Relaxed point defects in Cu4Ti3O8 (R-3m)

Each is one defect in a periodic cell, named by the atoms that it adds and removes. Nearby atoms may have rearranged, and its site needn't be the most stable one. Unless it was free, the lattice is the bulk crystal's, which may come from another functional.

Ti in place of one O atom (Cu24O47Ti19, charge +5, atomic moments summing to 0.6 μB), loosely relaxed in r2SCAN:
90
Lattice="2.9918 8.6365 -5.6779 8.9753 1.7273 5.6779 8.9753 -1.7273 -5.6779" pbc="T T T"
O 11.983 6.871 -9.524
Ti 10.373 7.661 -8.665
Ti 11.786 5.092 -8.572
Ti 13.541 7.463 -8.371
Ti 7.394 7.791 -8.432
O 9.009 3.291 -7.479
O 11.966 3.426 -7.484
O 7.413 6.146 -7.51
O 10.57 6.205 -7.502
O 13.311 5.982 -7.419
Cu 9.103 -1.599 -5.668
Cu 7.643 0.921 -5.666
Cu 9.052 3.288 -5.657
Cu 11.913 3.261 -5.662
Cu 6.015 3.429 -5.688
Cu 16.454 6.047 -5.698
Cu 4.484 6.12 -5.692
Cu 7.572 6.071 -5.705
Cu 10.438 6.115 -5.697
Cu 9.039 8.525 -5.716
Cu 14.95 8.594 -5.714
Cu 10.456 0.844 -5.559
Cu 13.454 6.076 -5.624
O 17.957 8.845 -3.982
O 13.241 0.799 -3.908
O 5.994 3.457 -3.869
O 14.983 3.618 -3.888
O 4.313 6.024 -3.878
O 7.644 5.987 -3.9
O 10.349 5.962 -3.891
O 16.322 6.004 -3.879
O 9 8.57 -3.9
O 14.983 8.645 -3.892
O 5.899 8.799 -3.921
O 11.926 8.77 -3.908
O 7.522 0.9 -3.816
O 8.995 3.406 -3.809
O 12.021 3.406 -3.843
O 19.503 5.93 -3.847
O 13.576 6.025 -3.824
Ti 4.448 4.389 -2.977
Ti 13.556 4.386 -2.967
Ti 7.527 9.443 -2.973
Ti 10.59 4.444 -2.917
Ti 16.528 4.411 -2.921
Ti 7.397 4.506 -2.896
Ti 5.782 1.75 -2.815
Ti 8.871 1.79 -2.701
Ti 12.251 1.759 -2.666
Ti 1.502 4.183 -2.727
Ti 9.018 6.948 -2.672
Ti 14.946 6.956 -2.729
O 14.871 -0.161 -1.907
O 2.983 -0.101 -1.859
O 6.003 0.012 -1.856
O 9.104 0.021 -1.938
O 11.947 -0.027 -1.87
O 10.524 2.46 -1.919
O 7.565 7.844 -1.855
O 1.377 2.594 -1.781
O 7.46 2.607 -1.801
O 4.611 2.705 -1.805
O 13.472 2.697 -1.776
O 16.58 2.691 -1.807
O 6.01 5.042 -1.829
O 11.946 4.958 -1.802
O 8.997 5.147 -1.84
O 14.985 5.194 -1.822
O 10.354 7.863 -1.784
O 13.616 7.909 -1.819
Cu 9.047 0.007 -0.054
Cu 14.892 0.021 -0.107
Cu 2.87 0.165 -0.063
Cu 10.453 2.519 -0.041
Cu 4.263 2.625 -0.032
Cu 7.503 2.628 0.037
Cu 13.486 2.61 0.022
Cu 11.953 5.129 -0.002
Cu 6.027 5.177 -0.018
Cu 9.003 5.151 -0.012
Cu 10.391 7.727 0.025
O 7.56 2.521 1.839
O 10.304 2.531 1.772
O 13.593 2.552 1.813
O 9 5.163 1.81
O 11.983 5.325 1.804
Ti 10.441 0.893 2.667
Ti 7.487 0.897 2.818
Ti 8.887 3.461 2.911
O 8.97 1.708 3.861

Ti in place of one Cu atom (Cu23O48Ti19, charge +3), loosely relaxed in r2SCAN:
90
Lattice="2.9918 8.6365 -5.6779 8.9753 1.7273 5.6779 8.9753 -1.7273 -5.6779" pbc="T T T"
O 12.041 6.982 -9.709
Ti 12.003 5.264 -8.526
O 10.643 6.178 -7.593
O 13.408 6.191 -7.622
O 8.89 3.311 -7.497
O 11.93 3.507 -7.522
O 7.364 6.116 -7.511
Cu 16.375 6.003 -5.816
Cu 10.462 6.085 -5.772
Cu 13.569 6.086 -5.786
Cu 10.468 1.022 -5.651
Cu 6.047 3.444 -5.69
Cu 8.824 3.446 -5.68
Cu 12.032 3.475 -5.701
Cu 14.831 3.484 -5.694
Cu 7.63 5.913 -5.728
O 5.854 8.914 -4.299
O 4.33 5.907 -3.951
O 16.354 5.9 -3.977
O 10.309 5.959 -3.953
Cu 5.917 7.042 -4.002
O 7.29 0.829 -3.916
O 13.33 0.846 -3.876
O 10.561 0.878 -3.867
O 5.951 3.443 -3.858
O 11.954 3.484 -3.876
O 8.878 3.6 -3.863
O 14.861 3.582 -3.874
O 7.573 5.981 -3.881
O 13.614 6.036 -3.947
O 19.549 6.053 -3.874
O 9.029 8.719 -3.875
O 14.988 8.676 -3.866
O 11.847 8.754 -3.853
O 17.837 8.813 -3.869
Ti 7.451 -0.901 -3.104
Ti 15.171 6.874 -2.969
Ti 13.345 9.28 -2.962
Ti 16.314 4.097 -2.863
Ti 4.335 4.172 -2.887
Ti 10.348 4.189 -2.89
Ti 9.105 6.943 -2.945
Ti 10.323 -0.621 -2.785
Ti 6.033 1.744 -2.782
Ti 12.124 1.807 -2.77
Ti 13.338 4.542 -2.846
Ti 19.298 4.513 -2.848
Ti 4.482 -0.78 -2.738
Ti 7.379 4.388 -2.711
O 7.484 7.886 -1.979
O 11.964 0.006 -1.86
O 13.572 7.79 -1.876
O 8.86 -0.092 -1.848
O 14.857 -0.117 -1.8
O 6.026 -0.019 -1.818
O 16.585 2.586 -1.834
O 1.393 2.695 -1.768
O 4.585 2.652 -1.804
O 10.587 2.666 -1.806
O 5.888 5.08 -1.84
O 11.883 5.098 -1.847
O 8.962 5.217 -1.833
O 14.954 5.209 -1.848
O 10.275 7.858 -1.787
O 7.312 2.697 -1.738
O 13.324 2.758 -1.748
O 2.878 -0.183 -1.487
Ti 1.785 0.057 -0.119
Cu 13.386 7.634 -0.102
Cu 6.185 0.024 -0.008
Cu 8.886 0.014 -0.014
Cu 11.967 0.003 -0.024
Cu 14.771 0.027 0.004
Cu 10.533 2.564 0.021
Cu 4.577 2.739 0.012
Cu 16.385 2.664 -0.039
Cu 9.024 5.229 -0.01
Cu 11.816 5.199 -0.027
Cu 10.378 7.722 0.01
Cu 7.475 2.586 0.088
Cu 13.392 2.66 0.083
O 10.402 2.448 1.842
O 8.966 5.145 1.815
O 11.867 5.325 1.793
O 7.662 2.483 1.91
O 13.508 2.515 1.914
Ti 4.531 0.886 2.78
Ti 9.18 3.433 2.866
Ti 7.489 1.008 3.037
O 9.128 1.69 4.025

Ti in place of one Cu atom (Cu23O48Ti19, charge +4, atomic moments summing to 1 μB), loosely relaxed in r2SCAN:
90
Lattice="2.9918 8.6365 -5.6779 8.9753 1.7273 5.6779 8.9753 -1.7273 -5.6779" pbc="T T T"
O 11.96 6.982 -9.731
Ti 11.882 5.269 -8.669
Ti 10.359 2.704 -8.437
Ti 7.504 7.793 -8.394
O 13.459 6.156 -7.667
O 10.667 6.157 -7.595
O 8.911 3.306 -7.493
O 11.941 3.525 -7.538
O 7.353 6.097 -7.482
Cu 10.445 6.108 -5.793
Cu 13.546 6.089 -5.802
Cu 16.381 6.054 -5.806
Cu 10.464 1.044 -5.69
Cu 14.867 3.407 -5.657
Cu 6.057 3.478 -5.698
Cu 8.827 3.489 -5.677
Cu 12.043 3.485 -5.713
Cu 7.478 5.964 -5.673
Cu 11.899 8.609 -5.702
Cu 14.964 8.614 -5.727
Cu 17.777 8.606 -5.62
O 5.685 8.841 -4.37
O 16.366 5.898 -3.971
O 10.28 5.974 -3.986
O 13.619 6.024 -3.957
O 7.283 0.84 -3.934
O 13.316 0.832 -3.896
O 10.555 0.902 -3.898
O 5.964 3.452 -3.864
O 11.945 3.491 -3.89
O 8.861 3.65 -3.865
O 4.468 6.04 -3.912
O 19.56 5.988 -3.914
O 15.02 8.64 -3.887
O 9.009 8.746 -3.868
O 11.858 8.726 -3.859
O 14.866 3.56 -3.846
O 7.462 6.051 -3.836
O 17.865 8.793 -3.823
Ti 7.469 -0.826 -3.057
Ti 9.043 6.946 -3.03
Ti 15.166 6.853 -2.97
Ti 13.396 9.273 -3.007
Ti 10.341 -0.651 -2.896
Ti 13.582 -0.698 -2.851
Ti 5.919 1.733 -2.877
Ti 16.343 4.104 -2.867
Ti 4.365 4.228 -2.892
Ti 10.383 4.269 -2.891
Ti 13.361 4.519 -2.865
Cu 5.955 6.973 -2.936
Ti 12.047 1.831 -2.767
Ti 7.447 4.262 -2.665
O 7.407 7.902 -1.993
O 8.914 -0.12 -1.862
O 11.944 0.005 -1.894
O 11.879 5.108 -1.876
O 14.957 5.198 -1.855
O 13.586 7.819 -1.858
O 14.916 -0.099 -1.753
O 6.014 0.005 -1.812
O 16.618 2.586 -1.849
O 1.413 2.671 -1.814
O 4.564 2.682 -1.833
O 10.558 2.696 -1.839
O 13.289 2.745 -1.761
O 5.932 5.068 -1.809
O 8.96 5.237 -1.843
O 10.213 7.831 -1.815
O 7.284 2.645 -1.742
O 2.896 -0.188 -1.555
Ti 1.772 0.065 -0.212
Cu 16.412 2.7 -0.057
Cu 11.868 5.247 -0.058
Cu 13.518 7.709 -0.063
Cu 6.165 0.06 -0.001
Cu 10.517 2.548 -0.015
Cu 4.524 2.736 -0.016
Cu 9.016 5.256 -0.019
Cu 10.332 7.685 -0.023
Cu 7.47 2.556 0.082
Cu 13.382 2.653 0.069
O 10.406 2.428 1.804
O 8.986 5.143 1.804
O 11.943 5.382 1.751
O 7.666 2.452 1.906
O 13.496 2.489 1.897
Ti 9.142 3.409 2.785
Ti 7.553 0.931 3.041
O 9.144 1.668 3.995

Ti in place of one Cu atom (Cu23O48Ti19, charge +2, atomic moments summing to 0.9 μB), loosely relaxed in r2SCAN:
90
Lattice="2.9918 8.6365 -5.6779 8.9753 1.7273 5.6779 8.9753 -1.7273 -5.6779" pbc="T T T"
O 12.038 7.008 -9.693
Ti 12.027 5.277 -8.575
O 10.646 6.152 -7.592
O 13.406 6.184 -7.623
O 8.89 3.311 -7.493
O 11.939 3.514 -7.524
O 7.389 6.107 -7.539
Cu 16.371 5.993 -5.815
Cu 10.461 6.076 -5.769
Cu 13.56 6.054 -5.797
Cu 6.026 3.445 -5.696
Cu 8.844 3.448 -5.674
Cu 12.025 3.481 -5.701
Cu 14.85 3.453 -5.69
Cu 7.609 5.898 -5.748
Cu 11.867 8.605 -5.659
Cu 10.434 1.138 -5.613
O 5.865 8.956 -4.221
Cu 5.91 7.066 -4.062
O 16.355 5.875 -3.98
O 13.617 5.998 -3.967
O 7.306 0.821 -3.903
O 13.324 0.862 -3.876
O 5.956 3.44 -3.861
O 11.945 3.49 -3.874
O 8.892 3.604 -3.856
O 14.866 3.555 -3.87
O 4.336 5.889 -3.946
O 7.563 5.977 -3.897
O 10.299 5.972 -3.948
O 19.55 6.036 -3.873
O 9.028 8.719 -3.878
O 14.981 8.668 -3.87
O 17.834 8.821 -3.885
O 10.546 0.915 -3.826
O 11.85 8.751 -3.827
Ti 7.428 -0.928 -3.081
Ti 15.17 6.878 -2.971
Ti 16.322 4.096 -2.875
Ti 4.341 4.174 -2.884
Ti 10.357 4.212 -2.875
Ti 9.09 6.948 -2.931
Ti 13.349 9.275 -2.898
Ti 10.32 -0.616 -2.772
Ti 6.044 1.738 -2.787
Ti 12.108 1.806 -2.768
Ti 13.346 4.532 -2.842
Ti 19.313 4.507 -2.826
Ti 4.431 -0.754 -2.735
Ti 7.377 4.395 -2.731
O 7.489 7.879 -1.976
O 11.965 0.016 -1.851
O 14.963 5.195 -1.856
O 13.608 7.722 -1.91
O 8.859 -0.108 -1.816
O 14.844 -0.123 -1.819
O 6.014 -0.025 -1.82
O 4.59 2.645 -1.807
O 16.594 2.587 -1.829
O 10.585 2.694 -1.794
O 13.321 2.76 -1.751
O 5.895 5.075 -1.837
O 11.892 5.112 -1.845
O 8.951 5.228 -1.826
O 10.269 7.863 -1.785
O 1.382 2.68 -1.739
O 7.319 2.701 -1.748
O 2.885 -0.207 -1.586
Ti 1.829 0.229 -0.142
Cu 13.385 7.572 -0.115
Cu 6.187 0.013 -0.01
Cu 11.967 -0.002 -0.021
Cu 14.754 0.026 -0.012
Cu 10.535 2.563 0.024
Cu 4.534 2.728 0.004
Cu 16.409 2.666 -0.03
Cu 9.009 5.231 0
Cu 11.856 5.211 -0.019
Cu 10.388 7.724 0.01
Cu 7.474 2.587 0.076
Cu 13.394 2.663 0.075
O 10.4 2.439 1.839
O 8.98 5.139 1.823
O 11.862 5.316 1.809
O 7.657 2.494 1.898
O 13.522 2.53 1.9
Ti 4.498 0.872 2.752
Ti 9.182 3.423 2.862
Ti 7.494 1.018 3.029
O 9.123 1.689 4.022
